Relaxed structures from a DFT study of these cases:
- the reaction Al* + iPrOH(g) → Al(OiPr)* + H* (on O) at a top Al atom (originally bonded to 3 O) on bare α-Al2O3(0001)
- a top Al atom (originally bonded to 3 O) carrying 1 OiPr (the surface has 1 H on its O atoms) on bare α-Al2O3(0001)

They can include metastable forms and reference structures, such as a clean host or a free molecule. Learned potentials proposed many of the starting structures, and made any amorphous part.

A slab (Al56C3H8O85), relaxed in r2SCAN+rVV10 with the first 35 atoms held:
152
Lattice="12.5758 0 0 -6.2879 10.891 0 0 0 27.5" pbc="T T F"
Al 0.001 0 6
Al 8.085 1.556 6
Al 3.594 3.112 6
Al -0.897 4.668 6
Al 7.187 6.224 6
Al 2.696 7.78 6
Al -1.796 9.335 6
O 11.002 0.59 6.137
O 1.299 1.069 6.137
O 3.871 1.453 6.137
O 6.511 2.146 6.137
O 9.383 2.625 6.137
O -0.621 3.009 6.137
O 2.019 3.702 6.137
O 4.892 4.181 6.137
O 7.464 4.565 6.137
O -2.472 5.258 6.137
O 0.401 5.737 6.137
O 2.972 6.121 6.137
O 5.612 6.814 6.137
O -4.091 7.293 6.137
O -1.519 7.677 6.137
O 1.121 8.369 6.137
O 3.994 8.848 6.137
O 6.565 9.233 6.137
O -3.37 9.925 6.137
O -0.498 10.404 6.137
O 2.074 10.789 6.137
Al 5.391 1.038 7.002
Al 0.899 2.594 7.002
Al 8.984 4.149 7.002
Al 4.492 5.705 7.002
Al 0.001 7.261 7.002
Al -4.491 8.817 7.002
Al 3.594 10.373 7.002
Al 2.692 0.517 7.284
Al 10.782 2.076 7.285
Al 6.293 3.634 7.281
Al 1.795 5.189 7.283
Al -2.695 6.74 7.286
Al 5.391 8.299 7.283
Al 0.9 9.851 7.284
O 4.281 0.061 8.287
O 6.792 0.566 8.285
O 9.601 0.933 8.279
O -0.208 1.615 8.281
O 2.31 2.111 8.29
O 5.099 2.488 8.288
O 7.865 3.166 8.282
O 10.384 3.665 8.282
O 0.615 4.043 8.281
O 3.374 4.734 8.276
O 5.888 5.229 8.274
O 8.694 5.597 8.277
O -1.105 6.292 8.274
O 1.402 6.791 8.28
O 4.201 7.16 8.28
O 6.968 7.84 8.278
O -3.091 8.337 8.277
O -0.29 8.727 8.293
O 2.48 9.4 8.28
O 4.996 9.896 8.282
O -4.777 10.267 8.28
Al 8.104 1.555 9.165
Al 3.585 3.127 9.177
Al -0.896 4.671 9.174
Al 7.185 6.22 9.172
Al 2.692 7.786 9.178
Al -1.812 9.326 9.185
Al -6.285 10.888 9.18
Al 5.393 1.038 9.538
Al 0.896 2.587 9.592
Al 8.996 4.153 9.617
Al 4.484 5.723 9.576
Al 0.003 7.262 9.589
Al -4.497 8.805 9.589
Al 3.606 10.37 9.591
O 7.454 4.757 10.449
O -2.267 5.158 10.436
O 8.377 0.103 10.467
O 11.177 0.481 10.484
O 1.12 0.966 10.483
O 3.924 1.637 10.524
O 6.671 2.036 10.505
O 9.168 2.522 10.493
O -0.608 3.21 10.474
O 2.204 3.576 10.48
O 4.69 4.093 10.452
O 0.226 5.645 10.478
O 2.98 6.328 10.478
O 5.784 6.69 10.478
O 8.298 7.183 10.463
O -1.505 7.893 10.48
O 1.297 8.263 10.481
O 3.812 8.749 10.478
O 6.572 9.433 10.476
O -3.198 9.8 10.47
O -0.677 10.364 10.528
Al 6.256 3.671 11.376
Al 2.678 0.491 11.497
Al 10.774 2.099 11.503
Al 1.794 5.185 11.476
Al -2.702 6.704 11.472
Al 5.401 8.284 11.475
Al 0.917 9.849 11.497
Al 8.126 1.535 11.737
Al 3.595 3.111 11.78
Al -0.918 4.658 11.752
Al 7.223 6.191 11.762
Al 2.703 7.776 11.759
Al -1.812 9.305 11.779
Al 6.279 10.887 11.76
Al 5.376 1.006 12.383
O 6.979 0.474 12.606
O 9.612 1.13 12.636
O -0.397 1.521 12.632
O 2.472 2 12.628
O 5.169 2.695 12.582
O -2.051 3.572 12.587
O 0.621 4.249 12.615
O 3.206 4.637 12.625
O 6.074 5.087 12.604
O 8.735 5.744 12.558
O -1.293 6.185 12.63
O 1.583 6.669 12.626
O 4.222 7.358 12.625
O 6.793 7.718 12.624
O -2.93 8.199 12.628
O -0.271 8.91 12.621
O 2.308 9.302 12.631
O 5.174 9.77 12.629
O -4.781 10.451 12.629
O -2.216 10.837 12.614
O 7.742 3.11 12.71
Al 0.896 2.593 12.789
Al 4.508 5.704 12.773
Al 0.006 7.251 12.781
Al -4.498 8.795 12.814
Al 3.607 10.366 12.808
Al 9.109 4.238 13.325
H 7.173 2.955 13.481
O 8.848 4.111 15.005
H -3.034 6.725 14.982
H 7.956 6.523 15.746
C -3.545 6.364 15.878
C 9.303 4.878 16.095
H -2.183 4.743 16.2
H -3.207 6.951 16.735
H 7.551 4.498 17.281
C 8.633 4.367 17.359
H 8.839 3.304 17.491
H 8.987 4.905 18.241

A slab (Al56C3H8O85), relaxed in r2SCAN+rVV10 with the first 35 atoms held:
152
Lattice="12.5758 0 0 -6.2879 10.891 0 0 0 27.5" pbc="T T F"
Al 0.001 0 6
Al 8.085 1.556 6
Al 3.594 3.112 6
Al -0.897 4.668 6
Al 7.187 6.224 6
Al 2.696 7.78 6
Al -1.796 9.335 6
O 11.002 0.59 6.137
O 1.299 1.069 6.137
O 3.871 1.453 6.137
O 6.511 2.146 6.137
O 9.383 2.625 6.137
O -0.621 3.009 6.137
O 2.019 3.702 6.137
O 4.892 4.181 6.137
O 7.464 4.565 6.137
O -2.472 5.258 6.137
O 0.401 5.737 6.137
O 2.972 6.121 6.137
O 5.612 6.814 6.137
O -4.091 7.293 6.137
O -1.519 7.677 6.137
O 1.121 8.369 6.137
O 3.994 8.848 6.137
O 6.565 9.233 6.137
O -3.37 9.925 6.137
O -0.498 10.404 6.137
O 2.074 10.789 6.137
Al 5.391 1.038 7.002
Al 0.899 2.594 7.002
Al 8.984 4.149 7.002
Al 4.492 5.705 7.002
Al 0.001 7.261 7.002
Al -4.491 8.817 7.002
Al 3.594 10.373 7.002
Al 2.692 0.517 7.284
Al 10.783 2.076 7.285
Al 6.293 3.635 7.28
Al 1.795 5.189 7.283
Al -2.695 6.74 7.286
Al 5.391 8.298 7.284
Al 0.9 9.85 7.283
O 4.282 0.06 8.287
O 6.793 0.566 8.284
O 9.601 0.933 8.278
O -0.207 1.614 8.281
O 2.312 2.111 8.292
O 5.098 2.488 8.287
O 7.864 3.165 8.283
O 10.383 3.665 8.282
O 0.616 4.043 8.28
O 3.374 4.735 8.275
O 5.888 5.229 8.274
O 8.693 5.596 8.277
O -1.106 6.292 8.274
O 1.402 6.792 8.279
O 4.201 7.16 8.28
O 6.969 7.839 8.28
O -3.092 8.336 8.278
O -0.29 8.728 8.294
O 2.481 9.401 8.28
O 4.996 9.896 8.282
O -4.777 10.267 8.28
Al 8.106 1.553 9.164
Al 3.585 3.13 9.179
Al -0.897 4.671 9.173
Al 7.185 6.219 9.174
Al 2.691 7.787 9.178
Al -1.815 9.325 9.187
Al -6.283 10.888 9.18
Al 5.393 1.038 9.529
Al 0.897 2.587 9.593
Al 8.994 4.154 9.618
Al 4.483 5.724 9.577
Al 0.001 7.262 9.591
Al -4.497 8.803 9.59
Al 3.606 10.368 9.589
O -2.271 5.159 10.439
O 8.379 0.102 10.466
O 11.176 0.481 10.485
O 1.12 0.965 10.483
O 3.931 1.633 10.53
O 6.666 2.033 10.505
O 9.167 2.52 10.489
O -0.609 3.211 10.47
O 2.207 3.575 10.479
O 4.69 4.093 10.45
O 7.454 4.758 10.452
O 0.226 5.643 10.475
O 2.978 6.329 10.477
O 5.784 6.69 10.479
O 8.298 7.181 10.469
O -1.506 7.896 10.481
O 1.297 8.265 10.481
O 3.812 8.749 10.479
O 6.572 9.434 10.477
O -3.199 9.799 10.47
O -0.677 10.372 10.532
Al 6.255 3.673 11.378
Al 2.677 0.49 11.502
Al 10.775 2.099 11.498
Al 1.793 5.185 11.476
Al -2.704 6.704 11.482
Al 5.4 8.284 11.476
Al 0.918 9.849 11.501
Al 8.126 1.535 11.735
Al -0.916 4.657 11.748
Al 3.595 3.113 11.784
Al 7.221 6.192 11.767
Al 2.701 7.775 11.76
Al -1.814 9.305 11.784
Al 6.28 10.888 11.76
Al 5.375 1.008 12.323
O 6.976 0.477 12.601
O 9.611 1.133 12.638
O -0.398 1.522 12.632
O 2.469 2.002 12.628
O 5.17 2.694 12.578
O -2.05 3.569 12.577
O 0.62 4.246 12.614
O 3.205 4.64 12.628
O 6.071 5.088 12.607
O 8.727 5.748 12.582
O -1.293 6.183 12.625
O 1.579 6.669 12.626
O 4.219 7.358 12.626
O 6.79 7.72 12.623
O -2.931 8.199 12.63
O -0.271 8.91 12.622
O 2.307 9.301 12.632
O 5.173 9.77 12.629
O -4.783 10.452 12.632
O -2.214 10.841 12.61
O 7.74 3.116 12.696
Al 0.896 2.592 12.805
Al 4.506 5.705 12.786
Al 0.003 7.252 12.788
Al -4.499 8.795 12.815
Al 3.606 10.366 12.8
Al 9.12 4.242 13.329
H 7.165 2.953 13.461
O 8.958 4.108 15.025
H -1.032 3.47 15.09
H 9.489 2.138 15.361
C 9.558 3.127 15.848
C -1.542 3.444 16.056
H -1.434 4.423 16.528
H -1.061 2.695 16.69
H 7.752 2.837 16.99
C 8.804 3.07 17.165
H 8.858 4.041 17.663
H 9.223 2.311 17.83

A slab (Al56C3H8O85), relaxed in r2SCAN+rVV10 with the first 35 atoms held:
152
Lattice="12.5758 0 0 -6.2879 10.891 0 0 0 27.5" pbc="T T F"
Al 0.001 0 6
Al 8.085 1.556 6
Al 3.594 3.112 6
Al -0.897 4.668 6
Al 7.187 6.224 6
Al 2.696 7.78 6
Al -1.796 9.335 6
O 11.002 0.59 6.137
O 1.299 1.069 6.137
O 3.871 1.453 6.137
O 6.511 2.146 6.137
O 9.383 2.625 6.137
O -0.621 3.009 6.137
O 2.019 3.702 6.137
O 4.892 4.181 6.137
O 7.464 4.565 6.137
O -2.472 5.258 6.137
O 0.401 5.737 6.137
O 2.972 6.121 6.137
O 5.612 6.814 6.137
O -4.091 7.293 6.137
O -1.519 7.677 6.137
O 1.121 8.369 6.137
O 3.994 8.848 6.137
O 6.565 9.233 6.137
O -3.37 9.925 6.137
O -0.498 10.404 6.137
O 2.074 10.789 6.137
Al 5.391 1.038 7.002
Al 0.899 2.594 7.002
Al 8.984 4.149 7.002
Al 4.492 5.705 7.002
Al 0.001 7.261 7.002
Al -4.491 8.817 7.002
Al 3.594 10.373 7.002
Al 2.699 0.517 7.284
Al 10.776 2.076 7.28
Al 6.292 3.631 7.286
Al 1.8 5.189 7.284
Al -2.697 6.744 7.285
Al 5.39 8.295 7.283
Al 0.899 9.855 7.283
O 4.278 0.064 8.28
O 6.795 0.559 8.28
O 9.597 0.929 8.275
O -0.211 1.616 8.287
O 2.3 2.121 8.287
O 5.107 2.489 8.278
O 7.874 3.174 8.277
O 10.393 3.672 8.281
O 0.607 4.043 8.285
O 3.369 4.721 8.292
O 5.885 5.231 8.274
O 8.702 5.604 8.282
O -1.115 6.292 8.279
O 1.4 6.783 8.28
O 4.199 7.154 8.28
O 6.972 7.846 8.28
O -3.089 8.347 8.281
O -0.287 8.714 8.282
O 2.479 9.393 8.28
O 4.994 9.89 8.276
O -4.778 10.279 8.29
Al 8.09 1.557 9.174
Al 3.61 3.104 9.184
Al -0.906 4.683 9.162
Al 7.183 6.223 9.173
Al 2.693 7.773 9.178
Al -1.794 9.34 9.179
Al 6.281 10.877 9.176
Al 0.898 2.596 9.543
Al 5.404 1.039 9.589
Al 8.973 4.157 9.617
Al 4.492 5.705 9.59
Al -0.002 7.272 9.589
Al -4.484 8.817 9.591
Al 3.582 10.357 9.576
O 7.448 4.789 10.439
O 8.383 0.108 10.479
O 11.18 0.461 10.451
O 1.114 1.02 10.522
O 3.892 1.665 10.47
O 6.699 2.039 10.469
O 9.219 2.521 10.451
O -0.609 3.205 10.499
O 2.148 3.569 10.525
O 4.699 4.084 10.48
O -2.275 5.125 10.488
O 0.216 5.647 10.469
O 2.976 6.327 10.48
O 5.781 6.709 10.475
O 8.305 7.202 10.47
O -1.511 7.881 10.485
O 1.297 8.261 10.479
O 3.811 8.751 10.477
O 6.581 9.455 10.479
O -3.192 9.821 10.483
O -0.675 10.31 10.476
Al 10.761 2.028 11.373
Al 2.727 0.517 11.495
Al 6.327 3.642 11.48
Al 1.795 5.203 11.495
Al -2.713 6.725 11.497
Al 5.394 8.295 11.476
Al 0.906 9.869 11.476
Al -0.901 4.711 11.731
Al 7.204 6.214 11.748
Al 0.001 0.001 11.777
Al 8.096 1.602 11.766
Al 3.629 3.113 11.776
Al 2.697 7.786 11.76
Al -1.789 9.329 11.76
Al 0.935 2.594 12.413
O 6.987 0.464 12.623
O 9.628 1.159 12.605
O -0.426 1.572 12.584
O 2.506 1.996 12.617
O 5.143 2.698 12.627
O 7.725 3.126 12.582
O 0.59 4.249 12.608
O 3.199 4.644 12.623
O 6.072 5.124 12.625
O 8.714 5.776 12.578
O -1.294 6.199 12.637
O 1.572 6.68 12.63
O 4.215 7.367 12.626
O 6.793 7.75 12.614
O -2.914 8.229 12.632
O -0.268 8.929 12.628
O 2.299 9.31 12.626
O 5.161 9.793 12.625
O -4.764 10.476 12.628
O -2.169 10.859 12.629
O 10.497 3.589 12.692
Al 5.412 1.042 12.806
Al 4.499 5.711 12.789
Al 0 7.273 12.793
Al -4.488 8.816 12.796
Al 3.587 10.385 12.78
Al 8.831 4.221 13.327
H -1.664 3.173 13.464
O 9.039 4.141 15.022
H 8.316 6.702 15.075
H -2.082 5.568 15.363
C 9.593 5.147 15.846
C 8.595 6.281 16.044
H 7.691 5.899 16.526
H -3.56 7.074 16.667
H -1.863 3.71 17
C -2.574 4.521 17.168
H 9.123 4.106 17.666
H -2.112 5.258 17.829

A slab (Al56C3H8O85), relaxed in r2SCAN+rVV10 with the first 35 atoms held:
152
Lattice="12.5758 0 0 -6.2879 10.891 0 0 0 27.5" pbc="T T F"
Al 0.001 0 6
Al 8.085 1.556 6
Al 3.594 3.112 6
Al -0.897 4.668 6
Al 7.187 6.224 6
Al 2.696 7.78 6
Al -1.796 9.335 6
O 11.002 0.59 6.137
O 1.299 1.069 6.137
O 3.871 1.453 6.137
O 6.511 2.146 6.137
O 9.383 2.625 6.137
O -0.621 3.009 6.137
O 2.019 3.702 6.137
O 4.892 4.181 6.137
O 7.464 4.565 6.137
O -2.472 5.258 6.137
O 0.401 5.737 6.137
O 2.972 6.121 6.137
O 5.612 6.814 6.137
O -4.091 7.293 6.137
O -1.519 7.677 6.137
O 1.121 8.369 6.137
O 3.994 8.848 6.137
O 6.565 9.233 6.137
O -3.37 9.925 6.137
O -0.498 10.404 6.137
O 2.074 10.789 6.137
Al 5.391 1.038 7.002
Al 0.899 2.594 7.002
Al 8.984 4.149 7.002
Al 4.492 5.705 7.002
Al 0.001 7.261 7.002
Al -4.491 8.817 7.002
Al 3.594 10.373 7.002
Al 2.692 0.517 7.284
Al 10.783 2.077 7.285
Al 6.293 3.635 7.28
Al 1.795 5.189 7.283
Al -2.695 6.74 7.286
Al 5.391 8.298 7.284
Al 0.9 9.85 7.283
O 4.282 0.06 8.287
O 6.792 0.566 8.284
O 9.601 0.933 8.278
O -0.208 1.614 8.281
O 2.311 2.111 8.291
O 5.098 2.488 8.286
O 7.865 3.166 8.282
O 10.384 3.666 8.282
O 0.616 4.043 8.28
O 3.374 4.735 8.275
O 5.888 5.229 8.274
O 8.693 5.597 8.277
O -1.106 6.292 8.274
O 1.402 6.791 8.28
O 4.201 7.16 8.281
O 6.969 7.839 8.28
O -3.092 8.336 8.278
O -0.29 8.727 8.293
O 2.481 9.4 8.28
O 4.996 9.895 8.283
O -4.777 10.267 8.28
Al 8.104 1.555 9.163
Al 3.585 3.129 9.177
Al -0.896 4.671 9.173
Al 7.185 6.219 9.175
Al 2.691 7.786 9.179
Al -1.813 9.325 9.186
Al -6.284 10.888 9.179
Al 5.393 1.037 9.534
Al 0.897 2.587 9.592
Al 8.996 4.154 9.617
Al 4.484 5.724 9.576
Al 0.002 7.262 9.591
Al -4.497 8.804 9.59
Al 3.605 10.369 9.589
O 4.691 4.092 10.449
O -2.27 5.16 10.438
O 8.378 0.102 10.468
O 11.176 0.481 10.485
O 1.12 0.966 10.482
O 3.926 1.635 10.526
O 6.67 2.035 10.499
O 9.169 2.52 10.488
O -0.609 3.211 10.47
O 2.206 3.576 10.479
O 7.456 4.759 10.451
O 0.227 5.643 10.475
O 2.979 6.328 10.477
O 5.784 6.69 10.479
O 8.299 7.181 10.471
O -1.505 7.895 10.481
O 1.298 8.264 10.481
O 3.812 8.749 10.479
O 6.572 9.433 10.477
O -3.199 9.8 10.47
O -0.676 10.368 10.531
Al 6.256 3.672 11.372
Al 2.677 0.491 11.499
Al 10.774 2.1 11.495
Al 1.793 5.185 11.477
Al -2.703 6.703 11.482
Al 5.401 8.283 11.476
Al 0.917 9.848 11.5
Al 8.125 1.535 11.733
Al -0.916 4.658 11.75
Al 3.595 3.112 11.781
Al 7.224 6.19 11.769
Al 2.701 7.775 11.76
Al -1.813 9.304 11.781
Al 6.279 10.889 11.76
Al 5.374 1.005 12.359
O 6.978 0.477 12.604
O 9.611 1.135 12.64
O -0.398 1.523 12.631
O 2.47 2.001 12.628
O 5.171 2.693 12.578
O -2.052 3.571 12.577
O 0.621 4.247 12.614
O 3.207 4.638 12.626
O 6.071 5.086 12.605
O 8.73 5.749 12.585
O -1.292 6.184 12.625
O 1.58 6.67 12.626
O 4.22 7.358 12.626
O 6.791 7.72 12.624
O -2.93 8.2 12.629
O -0.271 8.91 12.623
O 2.308 9.302 12.632
O 5.173 9.771 12.629
O -4.783 10.452 12.63
O -2.217 10.838 12.614
O 7.739 3.114 12.691
Al 0.897 2.593 12.802
Al 4.507 5.705 12.78
Al 0.003 7.252 12.791
Al -4.499 8.796 12.81
Al 3.606 10.368 12.801
Al 9.117 4.24 13.332
H 7.153 2.963 13.449
H 10.953 2.351 14.9
O 8.921 4.113 15.024
H 8.56 2.121 15.434
C 9.118 2.983 15.847
C 10.591 2.599 15.9
H -1.403 3.44 16.287
H 10.749 1.738 16.554
C 8.563 3.287 17.228
H 7.511 3.569 17.159
H 9.112 4.122 17.669
H 8.651 2.421 17.888
